Relaxed structures from a DFT study of HfCl4 adsorbed on GaN(10-10), with one NH2 on each top Ga and one H on each top N

They can include metastable forms and reference structures, such as a clean host or a free molecule. Learned potentials proposed many of the starting structures, and made any amorphous part.

A slab (Cl4Ga48H36HfN60), relaxed in r2SCAN+rVV10 with the first 72 atoms held:
149
Lattice="10.8451 0 0 -4.9375 9.0948 0 0 0 35" pbc="T T F"
H 2.153 0.94 5
H 4.947 2.454 5.001
H 7.739 3.969 5
H -0.313 5.485 5.001
H 2.476 7.003 5
H 5.271 8.517 5.001
H 4.32 0.944 5.148
H 7.113 2.458 5.148
H -0.94 3.975 5.149
H 1.854 5.49 5.149
H 4.644 7.007 5.148
H -3.407 8.523 5.148
N 1.445 0.383 5.471
N 4.237 1.899 5.471
N 7.03 3.414 5.471
N -1.023 4.93 5.472
N 1.769 6.446 5.472
N 4.561 7.962 5.471
H 8.385 1.216 6.479
H 0.332 2.733 6.479
H 3.125 4.248 6.479
H 5.918 5.764 6.479
H -2.135 7.279 6.479
H 0.656 8.796 6.479
Ga 1.394 0.711 7.309
Ga 4.186 2.227 7.309
Ga 6.979 3.743 7.309
Ga -1.074 5.258 7.309
Ga 1.718 6.775 7.31
Ga 4.51 8.29 7.309
N 8.537 0.934 7.448
N 0.484 2.45 7.448
N 3.276 3.966 7.448
N 6.068 5.481 7.448
N -1.985 6.997 7.448
N 0.807 8.513 7.448
Ga 6.809 0.778 8.312
N 3.084 0.95 8.274
Ga -1.244 2.294 8.312
N 5.876 2.466 8.274
Ga 1.548 3.81 8.312
N 8.668 3.982 8.274
Ga 4.341 5.326 8.312
N 0.615 5.498 8.275
Ga -3.712 6.841 8.312
N 3.407 7.013 8.274
Ga -0.92 8.357 8.312
N 6.199 8.529 8.274
N 7.122 0.198 10.128
Ga 2.789 1.514 10.105
N -0.93 1.714 10.127
Ga 5.582 3.03 10.106
N 1.862 3.23 10.127
Ga 8.374 4.546 10.106
N 4.654 4.745 10.127
Ga 0.321 6.062 10.106
N -3.399 6.261 10.127
Ga 3.113 7.577 10.106
N -0.607 7.777 10.128
Ga 5.905 9.093 10.105
Ga 5.421 0.001 11.048
N 1.697 0.198 11.031
Ga 8.213 1.517 11.047
N 4.489 1.714 11.031
Ga 0.16 3.033 11.048
N 7.282 3.229 11.032
Ga 2.952 4.549 11.048
N -0.771 4.745 11.031
Ga 5.745 6.064 11.048
N 2.021 6.261 11.031
Ga -2.309 7.58 11.048
N 4.813 7.777 11.031
Ga 1.391 0.755 12.864
N 8.517 0.954 12.872
Ga 4.188 2.275 12.864
N 0.464 2.47 12.879
Ga 6.976 3.79 12.864
N 3.257 3.987 12.879
Ga -1.079 5.305 12.862
N 6.047 5.502 12.877
Ga 1.719 6.824 12.862
N -2.006 7.018 12.877
Ga 4.51 8.337 12.863
N 0.787 8.535 12.877
Ga 6.818 0.761 13.799
N 3.093 0.956 13.783
Ga 9.602 2.27 13.793
N 5.885 2.474 13.789
Ga 1.558 3.787 13.791
N 8.678 3.986 13.786
Ga 4.35 5.307 13.802
N 0.628 5.498 13.78
Ga 7.138 6.819 13.805
N 3.418 7.018 13.785
Ga -0.914 8.336 13.796
N 6.21 8.534 13.787
Ga 10.824 0.004 15.61
N 7.124 0.206 15.618
Ga 2.791 1.516 15.604
N 9.908 1.709 15.619
Ga 5.584 3.052 15.615
N 1.864 3.22 15.641
Ga 8.347 4.563 15.606
N 4.642 4.742 15.634
Ga 0.309 6.091 15.589
N 7.437 6.259 15.628
Ga 3.107 7.607 15.605
N -0.613 7.777 15.625
N 1.706 0.17 16.472
N 4.509 1.69 16.47
Ga 0.161 3.01 16.523
N 7.305 3.198 16.494
Ga 2.947 4.544 16.547
N -0.759 4.726 16.458
N 2.024 6.249 16.466
N 4.826 7.738 16.486
Ga 8.224 1.477 16.612
Ga 5.763 6.023 16.623
Ga -2.294 7.542 16.598
Ga 0.505 9.056 16.585
H 1.612 0.463 17.447
H 4.314 1.915 17.448
H 7.068 3.591 17.419
H -0.874 5.014 17.431
H 1.839 6.596 17.415
H 4.652 8.133 17.419
N 8.626 0.758 18.3
N 6.156 5.303 18.308
N 0.917 8.509 18.327
N 0.26 2.601 18.409
N 3.146 4.227 18.446
N -2.229 7.065 18.398
H 0.076 1.606 18.546
H 7.906 0.09 18.573
H 4.06 3.814 18.631
H 6.987 5.802 18.644
H -1.475 6.487 18.749
H 0.206 7.89 18.707
H -0.575 3.038 18.8
H 3.218 5.162 18.85
H 5.886 0.191 18.981
H 5.457 5.424 19.032
H -2.308 7.849 19.036
H 8.714 1.401 19.08
Cl 2.961 1.264 19.443
Cl 0.52 5.38 19.679
Hf 1.739 3.291 20.049
Cl 0.21 2.282 21.54
Cl 3.306 4.146 21.596

A slab (Cl4Ga48H36HfN60), relaxed in r2SCAN+rVV10 with the first 72 atoms held:
149
Lattice="10.8451 0 0 -4.9375 9.0948 0 0 0 35" pbc="T T F"
H 2.153 0.94 5
H 4.947 2.454 5.001
H 7.739 3.969 5
H -0.313 5.485 5.001
H 2.476 7.003 5
H 5.271 8.517 5.001
H 4.32 0.944 5.148
H 7.113 2.458 5.148
H -0.94 3.975 5.149
H 1.854 5.49 5.149
H 4.644 7.007 5.148
H -3.407 8.523 5.148
N 1.445 0.383 5.471
N 4.237 1.899 5.471
N 7.03 3.414 5.471
N -1.023 4.93 5.472
N 1.769 6.446 5.472
N 4.561 7.962 5.471
H 8.385 1.216 6.479
H 0.332 2.733 6.479
H 3.125 4.248 6.479
H 5.918 5.764 6.479
H -2.135 7.279 6.479
H 0.656 8.796 6.479
Ga 1.394 0.711 7.309
Ga 4.186 2.227 7.309
Ga 6.979 3.743 7.309
Ga -1.074 5.258 7.309
Ga 1.718 6.775 7.31
Ga 4.51 8.29 7.309
N 8.537 0.934 7.448
N 0.484 2.45 7.448
N 3.276 3.966 7.448
N 6.068 5.481 7.448
N -1.985 6.997 7.448
N 0.807 8.513 7.448
Ga 6.809 0.778 8.312
N 3.084 0.95 8.274
Ga -1.244 2.294 8.312
N 5.876 2.466 8.274
Ga 1.548 3.81 8.312
N 8.668 3.982 8.274
Ga 4.341 5.326 8.312
N 0.615 5.498 8.275
Ga -3.712 6.841 8.312
N 3.407 7.013 8.274
Ga -0.92 8.357 8.312
N 6.199 8.529 8.274
N 7.122 0.198 10.128
Ga 2.789 1.514 10.105
N -0.93 1.714 10.127
Ga 5.582 3.03 10.106
N 1.862 3.23 10.127
Ga 8.374 4.546 10.106
N 4.654 4.745 10.127
Ga 0.321 6.062 10.106
N -3.399 6.261 10.127
Ga 3.113 7.577 10.106
N -0.607 7.777 10.128
Ga 5.905 9.093 10.105
Ga 5.421 0.001 11.048
N 1.697 0.198 11.031
Ga 8.213 1.517 11.047
N 4.489 1.714 11.031
Ga 0.16 3.033 11.048
N 7.282 3.229 11.032
Ga 2.952 4.549 11.048
N -0.771 4.745 11.031
Ga 5.745 6.064 11.048
N 2.021 6.261 11.031
Ga -2.309 7.58 11.048
N 4.813 7.777 11.031
Ga 1.392 0.758 12.86
N 8.518 0.956 12.877
Ga 4.189 2.274 12.865
N 0.464 2.472 12.878
Ga 6.977 3.791 12.864
N 3.26 3.986 12.881
Ga -1.077 5.305 12.864
N 6.048 5.503 12.874
Ga 1.719 6.823 12.861
N -2.007 7.017 12.877
Ga 4.509 8.338 12.864
N 0.789 8.535 12.876
Ga 6.818 0.758 13.803
N 3.094 0.954 13.778
Ga 9.606 2.275 13.799
N 5.888 2.473 13.795
Ga 1.558 3.787 13.793
N 8.674 3.986 13.785
Ga 4.355 5.306 13.802
N 0.631 5.499 13.779
Ga 7.135 6.822 13.8
N 3.418 7.014 13.784
Ga -0.912 8.335 13.796
N -4.635 8.539 13.783
Ga -0.011 0.022 15.604
N 7.122 0.201 15.625
Ga 2.783 1.511 15.598
N -0.924 1.727 15.631
Ga 5.581 3.048 15.616
N 1.865 3.218 15.637
Ga 8.36 4.575 15.603
N 4.663 4.748 15.638
Ga 0.31 6.083 15.595
N 7.423 6.257 15.624
Ga 3.106 7.604 15.602
N -0.607 7.773 15.619
N 1.713 0.16 16.471
N 4.506 1.677 16.459
N 7.305 3.203 16.496
Ga 2.966 4.52 16.549
N -0.761 4.734 16.456
N 2.039 6.232 16.473
N 4.819 7.774 16.463
Ga 8.244 1.464 16.612
Ga 0.165 3.042 16.55
Ga 5.745 6.072 16.607
Ga -2.286 7.525 16.59
Ga 0.503 9.05 16.589
H 1.628 0.448 17.45
H 4.301 1.875 17.439
H -0.972 5.136 17.386
H 1.865 6.481 17.449
H 4.61 8.169 17.393
H 7.154 3.499 17.461
N 8.599 0.76 18.308
N -1.972 6.76 18.26
N 0.307 2.714 18.445
H 4.015 3.397 18.447
N 3.26 4.078 18.401
N 5.721 5.746 18.45
N 0.828 8.772 18.401
H 0.164 1.725 18.646
H 7.722 0.36 18.659
H -0.516 3.168 18.843
H 3.748 4.91 18.761
H -2.817 6.646 18.808
H -1.311 7.265 18.839
H 0.923 7.83 18.761
H 6.334 5.076 18.896
H 5.118 0.158 19.017
H 8.931 1.391 19.029
H 5.724 6.579 19.028
Cl 2.807 1.168 19.466
Cl 0.888 5.566 19.703
Hf 1.858 3.375 20.063
Cl 0.206 2.558 21.56
Cl 3.566 3.945 21.582

A slab (Ga48H36N60), relaxed in r2SCAN+rVV10 with the first 72 atoms held:
144
Lattice="10.8451 0 0 -4.9375 9.0948 0 0 0 31" pbc="T T F"
H 2.153 0.94 5
H 4.947 2.454 5.001
H 7.739 3.969 5
H -0.313 5.485 5.001
H 2.476 7.003 5
H 5.271 8.517 5.001
H 4.32 0.944 5.148
H 7.113 2.458 5.148
H -0.94 3.975 5.149
H 1.854 5.49 5.149
H 4.644 7.007 5.148
H -3.407 8.523 5.148
N 1.445 0.383 5.471
N 4.237 1.899 5.471
N 7.03 3.414 5.471
N -1.023 4.93 5.472
N 1.769 6.446 5.472
N 4.561 7.962 5.471
H 8.385 1.216 6.479
H 0.332 2.733 6.479
H 3.125 4.248 6.479
H 5.918 5.764 6.479
H -2.135 7.279 6.479
H 0.656 8.796 6.479
Ga 1.394 0.711 7.309
Ga 4.186 2.227 7.309
Ga 6.979 3.743 7.309
Ga -1.074 5.258 7.309
Ga 1.718 6.775 7.31
Ga 4.51 8.29 7.309
N 8.537 0.934 7.448
N 0.484 2.45 7.448
N 3.276 3.966 7.448
N 6.068 5.481 7.448
N -1.985 6.997 7.448
N 0.807 8.513 7.448
Ga 6.809 0.778 8.312
N 3.084 0.95 8.274
Ga -1.244 2.294 8.312
N 5.876 2.466 8.274
Ga 1.548 3.81 8.312
N 8.668 3.982 8.274
Ga 4.341 5.326 8.312
N 0.615 5.498 8.275
Ga -3.712 6.841 8.312
N 3.407 7.013 8.274
Ga -0.92 8.357 8.312
N 6.199 8.529 8.274
N 7.122 0.198 10.128
Ga 2.789 1.514 10.105
N -0.93 1.714 10.127
Ga 5.582 3.03 10.106
N 1.862 3.23 10.127
Ga 8.374 4.546 10.106
N 4.654 4.745 10.127
Ga 0.321 6.062 10.106
N -3.399 6.261 10.127
Ga 3.113 7.577 10.106
N -0.607 7.777 10.128
Ga 5.905 9.093 10.105
Ga 5.421 0.001 11.048
N 1.697 0.198 11.031
Ga 8.213 1.517 11.047
N 4.489 1.714 11.031
Ga 0.16 3.033 11.048
N 7.282 3.229 11.032
Ga 2.952 4.549 11.048
N -0.771 4.745 11.031
Ga 5.745 6.064 11.048
N 2.021 6.261 11.031
Ga -2.309 7.58 11.048
N 4.813 7.777 11.031
Ga 1.392 0.758 12.863
N 8.519 0.956 12.876
Ga 4.184 2.274 12.863
N 0.466 2.472 12.876
Ga 6.977 3.79 12.864
N 3.258 3.988 12.877
Ga -1.076 5.305 12.863
N 6.051 5.503 12.876
Ga 1.716 6.821 12.863
N -2.003 7.019 12.876
Ga 4.508 8.337 12.863
N 0.79 8.535 12.877
Ga 6.819 0.758 13.799
N 3.093 0.954 13.785
Ga -1.233 2.274 13.798
N 5.885 2.47 13.785
Ga 1.558 3.789 13.799
N 8.678 3.985 13.785
Ga 4.351 5.306 13.799
N 0.624 5.501 13.785
Ga -3.703 6.821 13.798
N 3.417 7.017 13.785
Ga -0.91 8.337 13.799
N 6.208 8.533 13.784
Ga 10.832 0.016 15.602
N 7.13 0.204 15.627
Ga 2.78 1.531 15.604
N -0.924 1.719 15.627
Ga 5.571 3.047 15.603
N 1.868 3.235 15.627
Ga 8.364 4.564 15.604
N 4.661 4.751 15.627
Ga 0.311 6.078 15.603
N -3.393 6.267 15.626
Ga 3.103 7.595 15.603
N -0.6 7.782 15.627
N 1.708 0.169 16.482
N 4.501 1.684 16.483
N 7.292 3.202 16.482
N -0.76 4.716 16.484
N 2.032 6.232 16.482
N 4.823 7.748 16.483
Ga 8.242 1.493 16.588
Ga 0.189 3.006 16.59
Ga 2.982 4.522 16.588
Ga 5.774 6.038 16.589
Ga -2.28 7.554 16.587
Ga 0.513 9.07 16.59
H 1.493 0.522 17.421
H 4.288 2.036 17.422
H 7.079 3.554 17.421
H -0.973 5.068 17.424
H 1.819 6.583 17.422
H 4.61 8.1 17.422
N 8.617 0.88 18.332
N 0.573 2.386 18.33
N 3.366 3.905 18.329
N 6.159 5.423 18.33
N -1.9 6.939 18.331
N 0.893 8.454 18.332
H 9.58 1.095 18.583
H 1.532 2.618 18.583
H 4.327 4.132 18.581
H 7.119 5.655 18.58
H -0.938 7.162 18.58
H 1.853 8.687 18.583
H 8.035 1.29 19.055
H -0.018 2.78 19.055
H 2.779 4.308 19.052
H 5.572 5.823 19.054
H -2.483 7.349 19.053
H 0.304 8.853 19.055
